Relaxed point defects in Ga2Al4O9 (P-3c1)

Each is one defect in a periodic cell, named by the atoms that it adds and removes. Nearby atoms may have rearranged, and its site needn't be the most stable one. Unless it was free, the lattice is the bulk crystal's, which may come from another functional.

One O vacancy (Al32Ga16O71), relaxed in r2SCAN:
119
Lattice="-9.6687 0 0 4.8344 -8.3733 0 -14.5031 8.3733 13.1533" pbc="T T T"
Al 0.023 -5.581 0.239
Al -7.249 -1.408 0.237
Al -2.411 -1.406 0.226
Al -4.89 -5.571 0.275
O -3.857 -6.904 1.033
O 0.971 -6.942 1.084
O -6.504 -5.742 1.089
O -1.632 -5.748 1.097
O -4.136 -4.088 1.071
O 0.696 -4.069 1.085
O -6.279 -2.758 1.075
O -1.45 -2.753 1.084
O -8.901 -1.551 1.079
O -4.064 -1.562 1.082
O -6.561 0.105 1.093
O -1.712 0.118 1.068
Ga -7.257 -4.178 1.925
Ga -2.41 -4.187 1.926
Ga -9.659 0.003 1.902
Ga -4.823 -0.006 1.914
Al -9.669 -2.787 2.444
Al -4.834 -2.788 2.448
Al -12.087 1.394 2.449
Al -7.235 1.401 2.468
O -8.012 -5.509 3.293
O -3.18 -5.512 3.289
O -5.721 -4.187 3.286
O -0.888 -4.185 3.293
O -8.014 -2.86 3.289
O -3.182 -2.867 3.289
O -10.431 -1.319 3.287
O -5.598 -1.321 3.289
O -8.141 0.008 3.279
O -3.303 -0.003 3.287
O -10.423 1.326 3.276
O -5.589 1.321 3.296
Al -4.834 -5.581 4.142
Al 0.005 -5.58 4.142
Al -7.253 -1.393 4.136
Al -2.415 -1.397 4.138
Ga -7.249 -4.186 4.685
Ga -2.417 -4.186 4.69
Ga -9.673 0 4.678
Ga -4.835 0 4.684
O -8.98 -4.3 5.497
O -4.148 -4.304 5.497
O -11.324 -2.629 5.494
O -6.485 -2.629 5.496
O -8.703 -1.44 5.491
O -3.873 -1.44 5.499
O -11.402 -0.111 5.495
O -6.568 -0.111 5.498
O -13.739 1.554 5.499
O -8.905 1.554 5.5
O -11.12 2.744 5.497
O -6.288 2.745 5.496
Al -9.674 -2.793 6.344
Al -4.833 -2.794 6.348
Al -12.087 1.397 6.342
Al -7.254 1.404 6.351
Al -12.091 -1.407 6.825
Al -7.256 -1.391 6.815
Al -14.514 2.796 6.824
Al -9.658 2.794 6.828
O -10.424 -1.54 7.628
O -10.377 4.3 7.647
O -13.059 -2.755 7.658
O -8.217 -2.743 7.654
O -5.607 -1.555 7.658
O -12.777 0.111 7.661
O -7.947 0.119 7.661
O -15.467 1.433 7.652
O -10.633 1.441 7.664
O -12.858 2.626 7.652
O -8.01 2.641 7.667
O -15.194 4.3 7.654
Ga -14.511 -0.005 8.484
Ga -9.678 -0.005 8.48
Ga -12.102 4.184 8.47
Ga -16.911 4.203 8.6
Al -16.922 1.401 9.02
Al -12.105 1.372 9.021
Al -19.341 5.579 9.019
Al -14.508 5.586 9.016
O -18.492 4.173 9.849
O -16.126 5.527 9.808
O -13.738 -1.333 9.872
O -8.895 -1.311 9.863
O -16.029 -0.003 9.862
O -11.193 -0.006 9.878
O -13.749 1.323 9.872
O -8.899 1.347 9.896
O -16.167 2.838 9.881
O -11.366 2.857 9.852
O -13.614 4.191 9.868
O -11.328 5.502 9.872
Al -9.742 2.811 10.628
Al -12.067 -1.495 10.701
Al -7.243 -1.39 10.703
Al -14.53 2.811 10.705
Ga -14.477 -0.008 11.238
Ga -9.668 -0.004 11.241
Ga -12.104 4.195 11.244
Ga -17.098 3.828 11.598
O -17.602 -0.099 12.077
O -12.761 -0.128 12.081
O -15.252 1.537 12.091
O -10.375 1.591 12.073
O -13.032 2.742 12.08
O -15.189 4.048 12.088
O -20.003 4.053 12.074
O -17.669 5.7 12.08
O -12.85 5.745 12.078
O -20.298 6.933 12.076
O -15.456 6.928 12.075
Al -12.081 1.383 12.912
Al -19.322 5.589 12.907
Al -14.514 5.57 12.907
Al -16.874 1.362 12.958
